Relaxed point defects in ZnTiNb2O8 (C2/c)

Each is one defect in a periodic cell, named by the atoms that it adds and removes. Nearby atoms may have rearranged, and its site needn't be the most stable one. Unless it was free, the lattice is the bulk crystal's, which may come from another functional.

Nb in place of one O atom (Nb17O63Ti8Zn8, charge +2, atomic moments summing to 0.9 μB), loosely relaxed in r2SCAN:
96
Lattice="0.0789 0 -9.9653 9.3804 0 -4.893 0 -11.3836 0" pbc="T T T"
Zn 9.404 -3.758 -13.768
Ti 9.441 -9.603 -13.716
O 8.256 -8.057 -12.886
O 8.231 -10.72 -12.81
O 8.209 -5.13 -12.672
O 8.39 -2.183 -12.748
O 6.115 -0.538 -12.054
O 5.823 -9.089 -11.97
O 5.994 -6.314 -11.96
O 5.829 -3.412 -12.035
Nb 2.472 -10.329 -11.202
Nb 7.063 -10.263 -11.201
Zn 4.775 -1.72 -11.184
Ti 4.712 -7.566 -11.135
Nb 6.865 -4.633 -11.132
Ti 9.423 -1.862 -11.133
O 3.664 -9.119 -10.362
O 3.461 -6.411 -10.375
O 8.381 -3.622 -10.419
O 8.405 -9.254 -10.259
O 3.664 -3.538 -10.271
O 8.21 -0.715 -10.341
O 3.453 -0.595 -10.251
O 8.158 -6.336 -10.215
O 1.308 -10.767 -9.567
O 6.097 -10.772 -9.591
O 5.811 -7.801 -9.568
O 1.346 -5.109 -9.589
O 1.131 -2.126 -9.623
O 1.069 -7.964 -9.491
O 5.968 -5.032 -9.484
O 5.842 -2.248 -9.478
Zn 4.715 -9.602 -8.693
Nb 2.317 -6.784 -8.716
Ti 4.776 -3.729 -8.723
Nb 2.454 -1.112 -8.693
Nb 7.062 -1.008 -8.684
Nb 7.141 -6.788 -8.626
Zn 9.376 -3.796 -8.53
O 3.642 -5.161 -8.074
O 3.444 -10.893 -7.794
O 8.177 -10.706 -7.835
O 8.335 -7.98 -7.833
O 8.049 -5.11 -7.751
O 3.506 -2.458 -7.753
O 8.33 -2.123 -7.785
O 3.539 -7.852 -7.737
O 1.154 -9.407 -7.201
O 1.158 -3.582 -7.056
O 1.291 -0.766 -7.058
O 6.036 -0.58 -7.094
O 5.758 -9.111 -7.021
O 5.947 -6.398 -6.989
O 5.74 -3.575 -7.035
Nb 2.863 -4.453 -6.495
Zn 0.264 -7.869 -6.379
Nb 0.323 -5.292 -6.313
Nb 2.471 -10.367 -6.185
Nb 6.969 -10.297 -6.199
Ti 4.697 -7.54 -6.215
Ti 9.378 -1.79 -6.167
Nb 7.063 -4.643 -6.139
Zn 4.791 -1.783 -6.142
O 3.477 -6.242 -5.463
O 3.601 -9.101 -5.395
O 8.255 -3.39 -5.43
O 8.299 -9.263 -5.318
O 8.161 -0.656 -5.34
O 3.411 -0.587 -5.298
O 8.043 -6.281 -5.238
O 3.654 -3.338 -5.14
O 6.021 -10.787 -4.596
O 1.272 -10.717 -4.568
O 5.737 -7.839 -4.6
O 1.324 -5.011 -4.644
O 1.083 -2.164 -4.636
O 1.181 -7.965 -4.464
O 5.931 -4.985 -4.461
O 5.831 -2.236 -4.45
Zn 4.677 -9.561 -3.707
Ti 0.058 -9.548 -3.734
Nb 7.04 -6.808 -3.676
Nb 2.354 -6.702 -3.741
Ti 4.674 -3.802 -3.682
Nb 2.403 -1.112 -3.72
Nb 7.029 -1.048 -3.674
O 3.467 -4.978 -2.858
O 3.379 -10.815 -2.816
O 3.629 -7.783 -2.828
O 3.61 -2.22 -2.826
O 1.322 -6.252 -2.168
O 1.098 -9.257 -2.113
O 1.243 -0.671 -2.09
O 1.098 -3.404 -2
Zn 0.014 -7.507 -1.26
Nb 2.282 -4.62 -1.215

Nb in place of one O atom (Nb17O63Ti8Zn8, charge +4, atomic moments summing to 0.7 μB), loosely relaxed in r2SCAN:
96
Lattice="0.0789 0 -9.9653 9.3804 0 -4.893 0 -11.3836 0" pbc="T T T"
Zn 9.431 -3.774 -13.765
Ti 9.443 -9.589 -13.683
O 8.23 -10.712 -12.792
O 8.315 -7.984 -12.845
O 8.245 -5.145 -12.671
O 8.392 -2.189 -12.738
O 6.101 -0.578 -12.058
O 5.841 -9.114 -11.985
O 6.025 -6.331 -11.993
O 5.82 -3.414 -12.048
Nb 7.021 -10.358 -11.185
Nb 2.479 -10.325 -11.183
Ti 4.797 -7.637 -11.196
Nb 6.838 -4.655 -11.181
Zn 4.731 -1.722 -11.189
Zn 9.328 -7.994 -11.115
Ti 9.413 -1.842 -11.124
O 3.674 -9.096 -10.353
O 3.533 -6.406 -10.445
O 8.394 -3.67 -10.447
O 3.68 -3.555 -10.291
O 8.18 -0.741 -10.315
O 8.321 -9.365 -10.169
O 8.204 -6.391 -10.23
O 3.436 -0.585 -10.232
O 6.047 -10.818 -9.572
O 5.843 -7.79 -9.592
O 1.412 -5.124 -9.591
O 1.132 -2.121 -9.608
O 1.303 -10.74 -9.547
O 1.112 -7.946 -9.492
O 5.978 -5.032 -9.509
O 5.834 -2.257 -9.482
Nb 2.451 -6.796 -8.891
Ti 4.806 -3.715 -8.767
Zn 4.709 -9.621 -8.676
Nb 2.443 -1.105 -8.666
Nb 7.122 -6.793 -8.578
Nb 7.037 -1.015 -8.638
Zn 9.368 -3.751 -8.526
O 3.654 -5.149 -8.065
O 3.412 -10.873 -7.773
O 8.171 -10.727 -7.795
O 8.336 -7.985 -7.831
O 3.55 -7.834 -7.756
O 8.051 -5.099 -7.782
O 3.505 -2.483 -7.77
O 8.317 -2.126 -7.758
O 1.128 -9.307 -7.157
O 5.721 -3.583 -7.055
O 6.021 -0.566 -7.066
O 5.763 -9.103 -7.024
O 5.953 -6.394 -6.995
O 1.155 -3.606 -7.026
O 1.273 -0.74 -7.044
Nb 2.883 -4.443 -6.506
Nb 2.436 -10.319 -6.178
Nb 6.968 -10.275 -6.162
Ti 4.692 -7.553 -6.208
Nb 0.292 -5.275 -6.238
Nb 7.075 -4.61 -6.159
Ti 9.384 -1.768 -6.151
Zn 4.755 -1.747 -6.137
O 3.479 -6.233 -5.484
O 3.606 -9.077 -5.389
O 8.27 -3.386 -5.418
O 8.291 -9.221 -5.276
O 8.075 -6.257 -5.276
O 3.385 -0.558 -5.289
O 8.162 -0.637 -5.326
O 3.647 -3.325 -5.162
O 1.356 -4.994 -4.66
O 6.021 -10.791 -4.58
O 1.264 -10.695 -4.553
O 1.14 -7.904 -4.559
O 5.761 -7.834 -4.611
O 1.066 -2.164 -4.632
O 5.96 -4.983 -4.47
O 5.829 -2.242 -4.469
Nb 2.37 -6.733 -3.759
Ti 0.044 -9.585 -3.671
Zn 4.67 -9.593 -3.714
Nb 7.078 -6.793 -3.733
Ti 4.682 -3.798 -3.708
Nb 2.394 -1.105 -3.719
Nb 7.041 -1.071 -3.687
O 3.638 -7.809 -2.851
O 3.478 -4.985 -2.892
O 3.378 -10.818 -2.791
O 3.598 -2.234 -2.844
O 1.344 -6.247 -2.193
O 1.112 -9.226 -2.11
O 1.237 -0.651 -2.082
O 1.1 -3.383 -2.001
Zn 0.041 -7.502 -1.267
Nb 2.292 -4.604 -1.271

Nb in place of one O atom (Nb17O63Ti8Zn8, charge +6, atomic moments summing to 0.9 μB), loosely relaxed in r2SCAN:
96
Lattice="0.0789 0 -9.9653 9.3804 0 -4.893 0 -11.3836 0" pbc="T T T"
Ti 9.315 -9.738 -13.66
Nb 7.271 -6.651 -13.681
O 8.505 -7.964 -13.047
O 8.192 -10.809 -12.799
O 8.145 -5.099 -12.756
O 8.327 -2.181 -12.737
O 5.793 -3.566 -12.1
O 6.056 -0.6 -12.103
O 5.87 -9.139 -11.979
O 6.054 -6.403 -12.032
Ti 4.885 -7.607 -11.256
Zn 4.74 -1.797 -11.252
Zn 8.687 -7.657 -11.169
Nb 7.109 -4.563 -11.152
Nb 6.96 -10.438 -11.131
Ti 9.39 -1.862 -11.137
O 3.61 -6.313 -10.491
O 3.604 -9.038 -10.393
O 3.437 -0.547 -10.392
O 8.339 -9.323 -10.29
O 3.635 -3.496 -10.275
O 8.319 -3.394 -10.35
O 8.178 -0.682 -10.306
O 8.07 -6.173 -10.235
O 1.142 -2.161 -9.662
O 1.315 -10.66 -9.619
O 5.793 -7.787 -9.594
O 1.43 -5.104 -9.641
O 5.85 -2.198 -9.564
O 6.015 -10.788 -9.541
O 5.945 -4.944 -9.525
Nb 2.806 -6.228 -8.792
Nb 2.483 -1.075 -8.83
Ti 9.381 -9.611 -8.654
Zn 4.696 -9.511 -8.715
Zn 0.091 -3.83 -8.741
Zn 9.351 -3.833 -8.658
Ti 4.895 -3.608 -8.744
Nb 7.07 -6.697 -8.641
Nb 7.073 -1.04 -8.63
O 8.292 -7.958 -8.004
O 3.431 -10.812 -7.88
O 3.668 -2.208 -7.926
O 8.172 -10.721 -7.829
O 3.554 -7.781 -7.813
O 8.063 -5.081 -7.77
O 3.62 -4.895 -7.809
O 8.309 -2.142 -7.738
O 1.109 -9.324 -7.257
O 1.413 -6.34 -7.253
O 5.84 -3.454 -7.112
O 1.274 -0.756 -7.139
O 6.044 -0.535 -7.062
O 5.812 -9.061 -7.022
O 5.934 -6.316 -7.015
O 1.119 -3.466 -7.038
Nb 2.134 -7.967 -6.311
Zn 9.227 -7.573 -6.299
Nb 2.45 -10.718 -6.246
Nb 6.977 -10.315 -6.167
Nb 7.12 -4.547 -6.178
Zn 4.739 -1.853 -6.219
Ti 4.971 -7.573 -6.1
Nb 2.272 -4.573 -6.113
Ti 9.369 -1.796 -6.133
O 3.603 -9.165 -5.542
O 3.388 -6.498 -5.428
O 8.378 -9.201 -5.334
O 8.105 -6.247 -5.342
O 3.628 -3.564 -5.312
O 8.295 -3.384 -5.339
O 8.149 -0.625 -5.313
O 3.442 -0.689 -5.25
O 1.105 -2.146 -4.669
O 6.022 -10.773 -4.589
O 1.234 -10.711 -4.598
O 1.147 -7.862 -4.628
O 5.842 -7.851 -4.552
O 1.312 -5.119 -4.588
O 5.933 -5.038 -4.568
O 5.761 -2.308 -4.512
Ti 4.749 -3.836 -3.757
Zn 4.667 -9.597 -3.717
Nb 6.994 -1.124 -3.719
Nb 2.354 -1.133 -3.634
Nb 2.329 -6.681 -3.489
O 3.334 -10.807 -2.874
O 3.636 -7.877 -2.877
O 3.41 -5.044 -2.926
O 3.551 -2.354 -2.888
O 1.084 -9.135 -2.204
O 1.056 -3.366 -2.102
O 1.196 -0.637 -2.085
O 1.275 -6.278 -2.005
Nb 2.387 -10.252 -1.284
Nb 2.313 -4.46 -1.325

Nb in place of one Zn atom (Nb17O64Ti8Zn7, charge +3), loosely relaxed in r2SCAN:
96
Lattice="0.0789 0 -9.9653 9.3804 0 -4.893 0 -11.3836 0" pbc="T T T"
O 8.224 -10.703 -12.786
O 8.358 -7.935 -12.83
O 8.415 -2.193 -12.772
O 8.179 -5.026 -12.747
O 5.865 -3.56 -12.06
O 5.847 -9.105 -11.961
O 6.011 -6.346 -11.989
O 6.112 -0.6 -12.037
Nb 2.465 -10.288 -11.183
Nb 7.054 -10.286 -11.152
Ti 4.759 -7.519 -11.169
Zn 4.76 -1.81 -11.167
Nb 7.054 -4.613 -11.011
O 3.671 -9.104 -10.378
O 8.346 -3.435 -10.355
O 3.508 -6.346 -10.349
O 8.082 -6.27 -10.259
O 3.657 -3.559 -10.277
O 8.205 -0.675 -10.291
O 3.408 -0.6 -10.299
O 8.341 -9.229 -10.223
O 6.068 -10.813 -9.562
O 1.295 -10.702 -9.551
O 5.812 -7.829 -9.566
O 1.342 -5.027 -9.59
O 1.106 -2.191 -9.566
O 1.162 -7.935 -9.507
O 5.943 -5.009 -9.456
O 5.822 -2.28 -9.478
Ti 0.069 -9.55 -8.721
Zn 4.748 -9.574 -8.687
Nb 2.401 -6.802 -8.695
Nb 0.071 -3.864 -8.722
Ti 4.678 -3.821 -8.653
Nb 7.001 -1.073 -8.66
Nb 2.465 -1.028 -8.684
Nb 7.132 -6.805 -8.649
O 3.496 -5.019 -7.86
O 3.636 -2.261 -7.887
O 3.405 -10.812 -7.797
O 8.181 -10.714 -7.808
O 8.329 -7.966 -7.828
O 3.658 -7.865 -7.784
O 8.089 -5.116 -7.761
O 8.315 -2.164 -7.732
O 1.134 -9.24 -7.123
O 1.368 -6.263 -7.136
O 5.784 -3.556 -7.064
O 1.141 -3.463 -7.081
O 6.046 -0.59 -7.062
O 5.807 -9.118 -6.981
O 5.964 -6.376 -6.988
O 1.265 -0.688 -7.05
Nb 2.414 -10.301 -6.185
Nb 7.027 -10.301 -6.185
Ti 4.72 -7.564 -6.187
Zn 0.049 -7.527 -6.243
Nb 2.39 -4.677 -6.154
Nb 7.054 -4.678 -6.218
Ti 0.051 -1.791 -6.177
Zn 4.721 -1.814 -6.184
O 3.632 -9.117 -5.389
O 3.475 -6.376 -5.384
O 3.657 -3.555 -5.307
O 8.3 -3.463 -5.291
O 8.177 -0.687 -5.322
O 3.394 -0.59 -5.309
O 8.304 -9.239 -5.247
O 8.071 -6.262 -5.235
O 6.034 -10.813 -4.575
O 1.259 -10.714 -4.563
O 5.781 -7.864 -4.59
O 1.352 -5.116 -4.611
O 1.125 -2.163 -4.638
O 1.113 -7.967 -4.543
O 5.945 -5.019 -4.512
O 5.807 -2.262 -4.484
Ti 0.031 -9.566 -3.739
Zn 4.69 -9.573 -3.685
Nb 2.307 -6.805 -3.722
Nb 7.037 -6.803 -3.675
Zn 0.032 -3.834 -3.738
Ti 4.765 -3.822 -3.716
Nb 2.441 -1.074 -3.709
Nb 6.975 -1.025 -3.687
O 3.498 -5.008 -2.915
O 3.621 -2.279 -2.894
O 3.371 -10.813 -2.81
O 3.63 -7.829 -2.806
O 1.098 -9.23 -2.147
O 1.359 -6.27 -2.112
O 1.235 -0.675 -2.08
O 1.096 -3.435 -2.016
Nb 2.388 -4.611 -1.358
Ti 0.01 -1.791 -1.3
Zn 0.011 -7.527 -1.235

Nb in place of one Zn atom (Nb17O64Ti8Zn7, charge +2, atomic moments summing to 0.9 μB), loosely relaxed in r2SCAN:
96
Lattice="0.0789 0 -9.9653 9.3804 0 -4.893 0 -11.3836 0" pbc="T T T"
Nb 9.447 -3.843 -13.614
O 8.223 -10.7 -12.79
O 8.36 -7.942 -12.829
O 8.159 -5.059 -12.76
O 8.417 -2.159 -12.764
O 5.87 -3.555 -12.066
O 5.849 -9.108 -11.961
O 6.007 -6.353 -11.989
O 6.107 -0.596 -12.037
Nb 2.465 -10.292 -11.18
Nb 7.054 -10.292 -11.155
Ti 4.76 -7.519 -11.168
Zn 4.76 -1.818 -11.167
Nb 7.075 -4.618 -11.044
O 3.672 -9.108 -10.378
O 8.36 -3.439 -10.366
O 3.513 -6.353 -10.349
O 8.091 -6.281 -10.262
O 3.652 -3.554 -10.269
O 8.209 -0.679 -10.294
O 3.412 -0.596 -10.298
O 8.344 -9.236 -10.227
O 6.067 -10.807 -9.561
O 5.812 -7.827 -9.567
O 1.361 -5.057 -9.578
O 1.1 -2.161 -9.571
O 1.296 -10.7 -9.547
O 1.161 -7.943 -9.51
O 5.955 -5.007 -9.475
O 5.83 -2.274 -9.489
Zn 4.749 -9.563 -8.685
Ti 0.07 -9.547 -8.72
Nb 2.393 -6.796 -8.697
Nb 7.138 -6.793 -8.653
Ti 4.688 -3.833 -8.658
Nb 7.001 -1.071 -8.664
Nb 2.468 -1.036 -8.683
O 3.506 -5.022 -7.868
O 3.654 -2.253 -7.89
O 3.407 -10.809 -7.799
O 8.181 -10.711 -7.81
O 8.327 -7.968 -7.832
O 3.659 -7.865 -7.784
O 8.087 -5.118 -7.778
O 8.318 -2.157 -7.749
O 1.134 -9.243 -7.121
O 1.371 -6.269 -7.129
O 5.791 -3.546 -7.069
O 1.177 -3.447 -7.065
O 6.044 -0.589 -7.063
O 5.808 -9.121 -6.979
O 5.957 -6.377 -6.997
O 1.272 -0.689 -7.046
Nb 2.419 -10.306 -6.187
Nb 7.023 -10.305 -6.184
Zn 0.052 -7.527 -6.242
Ti 4.719 -7.549 -6.188
Nb 2.387 -4.666 -6.161
Nb 7.055 -4.668 -6.21
Ti 0.058 -1.805 -6.177
Zn 4.722 -1.824 -6.184
Ti 9.382 -1.805 -6.194
Zn 9.387 -7.527 -6.13
O 3.631 -9.121 -5.391
O 3.482 -6.378 -5.375
O 3.652 -3.548 -5.302
O 8.265 -3.448 -5.307
O 8.169 -0.689 -5.324
O 3.397 -0.589 -5.307
O 8.306 -9.243 -5.248
O 8.069 -6.269 -5.244
O 6.033 -10.809 -4.573
O 1.26 -10.712 -4.562
O 5.781 -7.863 -4.592
O 1.354 -5.117 -4.595
O 1.122 -2.157 -4.621
O 1.114 -7.969 -4.54
O 5.936 -5.023 -4.502
O 5.788 -2.254 -4.48
Ti 0.031 -9.564 -3.739
Zn 4.69 -9.563 -3.688
Nb 2.302 -6.793 -3.718
Nb 7.045 -6.798 -3.675
Zn 0.031 -3.849 -3.737
Ti 4.755 -3.835 -3.71
Nb 2.439 -1.071 -3.706
Nb 6.971 -1.034 -3.688
O 3.486 -5.009 -2.896
O 3.612 -2.275 -2.882
O 3.372 -10.807 -2.81
O 3.629 -7.827 -2.805
O 1.096 -9.236 -2.144
O 1.35 -6.28 -2.11
O 1.232 -0.679 -2.075
O 1.081 -3.438 -2.003
Nb 2.367 -4.617 -1.325

Ti in place of one Zn atom (Nb32O128Ti17Zn15, charge +2), relaxed in r2SCAN:
192
Lattice="-9.4199 0 9.8756 -9.2621 0 -10.055 -9.341 -11.3836 -0.0897" pbc="T T T"
O -19.841 -10.693 -8.075
O -15.036 -7.85 -7.957
O -15.184 -5.015 -8.033
O -10.354 -2.14 -7.918
O -17.553 -9.237 -7.296
O -12.741 -6.383 -7.186
O -12.888 -3.557 -7.247
O -8.061 -0.683 -7.141
Nb -21.018 -10.31 -6.438
Nb -16.251 -10.304 -6.384
Zn -18.639 -7.537 -6.408
Ti -13.951 -7.529 -6.351
Nb -16.322 -4.643 -6.371
Zn -13.953 -1.836 -6.358
Nb -11.574 -4.621 -6.332
Ti -9.292 -1.827 -6.319
O -15.054 -9.115 -5.571
O -15.201 -6.358 -5.554
O -19.714 -9.243 -5.518
O -15.043 -3.556 -5.479
O -10.382 -3.43 -5.525
O -10.517 -0.686 -5.486
O -10.622 -6.283 -5.443
O -5.948 -0.586 -5.399
O -21.992 -10.799 -4.831
O -12.905 -7.832 -4.757
O -17.326 -5.102 -4.795
O -17.422 -10.701 -4.74
O -17.568 -7.952 -4.704
O -12.755 -5.011 -4.692
O -12.895 -2.267 -4.652
O -8.235 -2.14 -4.706
Ti -18.653 -9.559 -3.922
Zn -13.983 -9.552 -3.874
Nb -16.371 -6.769 -3.897
Ti -13.981 -3.868 -3.87
Nb -11.698 -1.073 -3.858
Nb -11.593 -6.77 -3.845
Zn -9.308 -3.845 -3.831
Nb -6.926 -1.065 -3.808
O -24.654 -10.799 -3.091
O -19.878 -10.707 -3.088
O -19.742 -7.959 -3.125
O -15.209 -5.011 -3.05
O -15.069 -2.267 -3.089
O -15.316 -10.797 -2.991
O -10.396 -7.952 -3.038
O -15.058 -7.832 -2.987
O -19.985 -5.104 -3.047
O -5.731 -2.259 -2.988
O -10.637 -5.102 -2.947
O -10.409 -2.161 -2.904
O -17.592 -9.241 -2.316
O -22.261 -9.114 -2.251
O -17.342 -6.283 -2.299
O -12.921 -3.556 -2.261
O -12.67 -0.591 -2.251
O -12.911 -9.116 -2.174
O -12.763 -6.358 -2.189
O -7.996 -6.27 -2.194
O -17.582 -3.431 -2.218
O -8.108 -0.685 -2.152
O -3.334 -0.586 -2.164
O -8.248 -3.433 -2.108
Nb -25.629 -10.31 -1.483
Nb -21.055 -10.308 -1.467
Ti -23.353 -7.51 -1.463
Nb -16.297 -10.303 -1.395
Nb -11.713 -10.304 -1.359
Zn -18.674 -7.537 -1.42
Ti -14.013 -7.529 -1.393
Nb -20.958 -4.621 -1.44
Nb -16.39 -4.62 -1.411
Nb -11.64 -4.642 -1.371
Nb -7.014 -4.615 -1.357
Ti -18.672 -1.827 -1.424
Zn -14.011 -1.836 -1.38
Ti -9.33 -1.815 -1.352
Zn -9.325 -7.537 -1.333
Zn -4.654 -1.839 -1.285
O -24.436 -9.111 -0.681
O -15.087 -9.125 -0.59
O -15.222 -6.384 -0.557
O -20.008 -6.284 -0.552
O -19.762 -3.43 -0.64
O -19.76 -9.252 -0.531
O -10.657 -6.279 -0.467
O -5.927 -6.35 -0.455
O -15.076 -3.557 -0.494
O -10.389 -3.477 -0.462
O -10.549 -0.698 -0.507
O -15.333 -0.585 -0.506
O -10.411 -9.237 -0.446
O -5.764 -3.556 -0.39
O -1.221 -0.683 -0.423
O -6.009 -0.611 -0.42
O -22.028 -10.814 0.149
O -22.297 -7.825 0.135
O -12.695 -10.798 0.236
O -26.805 -10.693 0.153
O -17.469 -10.719 0.239
O -12.927 -7.851 0.213
O -17.357 -5.108 0.194
O -22.143 -5.01 0.196
O -17.609 -2.14 0.174
O -17.601 -7.966 0.277
O -12.78 -5.015 0.291
O -8.112 -5.004 0.331
O -12.919 -2.27 0.313
O -8.312 -2.209 0.323
O -8.263 -7.928 0.375
O -3.602 -2.267 0.42
Zn -23.362 -9.55 1.014
Ti -18.692 -9.567 1.066
Zn -14.023 -9.549 1.114
Nb -20.976 -6.773 1.053
Nb -16.407 -6.773 1.081
Nb -11.659 -6.779 1.113
Ti -14.035 -3.867 1.104
Zn -18.693 -3.85 1.065
Nb -16.31 -1.074 1.098
Nb -11.75 -1.065 1.119
Ti -9.351 -9.548 1.156
Nb -7.043 -6.779 1.199
Ti -4.667 -3.866 1.209
Ti -9.351 -3.818 1.158
Nb -6.952 -1.065 1.193
Nb -2.392 -1.074 1.215
O -24.689 -10.798 1.896
O -19.915 -10.72 1.894
O -19.782 -7.966 1.856
O -10.438 -7.927 1.938
O -20.027 -5.108 1.939
O -15.241 -5.011 1.937
O -15.099 -2.267 1.893
O -15.355 -10.813 1.983
O -15.086 -7.824 1.998
O -10.589 -5.003 1.981
O -5.782 -2.269 2
O -10.387 -2.209 1.988
O -17.625 -9.252 2.663
O -22.298 -9.126 2.721
O -17.376 -6.284 2.685
O -12.937 -3.556 2.703
O -12.692 -0.613 2.733
O -12.949 -9.111 2.813
O -12.775 -6.349 2.767
O -8.045 -6.279 2.78
O -8.311 -3.477 2.774
O -17.622 -3.43 2.772
O -8.151 -0.697 2.818
O -3.369 -0.586 2.819
Nb -21.086 -10.303 3.527
Nb -16.328 -10.308 3.599
Zn -18.708 -7.538 3.556
Ti -14.03 -7.51 3.596
Nb -16.426 -4.621 3.573
Zn -14.048 -1.84 3.601
Nb -11.689 -4.616 3.671
Ti -9.371 -1.815 3.666
O -19.792 -9.241 4.449
O -15.123 -9.114 4.383
O -15.261 -6.376 4.433
O -10.453 -3.432 4.418
O -10.706 -6.27 4.507
O -15.118 -3.548 4.49
O -10.593 -0.685 4.464
O -6.032 -0.59 4.564
O -22.067 -10.797 5.123
O -17.506 -10.706 5.221
O -12.976 -7.822 5.199
O -17.398 -5.104 5.18
O -8.292 -2.161 5.217
O -17.64 -7.96 5.259
O -12.83 -4.989 5.27
O -12.97 -2.259 5.301
Ti -18.731 -9.559 6.055
Zn -14.062 -9.539 6.093
Nb -16.45 -6.768 6.06
Nb -11.671 -6.769 6.128
Ti -14.061 -3.821 6.095
Zn -9.395 -3.844 6.141
Nb -11.776 -1.064 6.121
Nb -7.003 -1.073 6.172
O -19.962 -10.701 6.873
O -15.292 -4.989 6.92
O -15.145 -7.822 6.989
O -10.466 -2.14 7.018
O -17.67 -9.243 7.651
O -13.004 -3.548 7.699
O -12.86 -6.376 7.756
O -8.185 -0.685 7.798
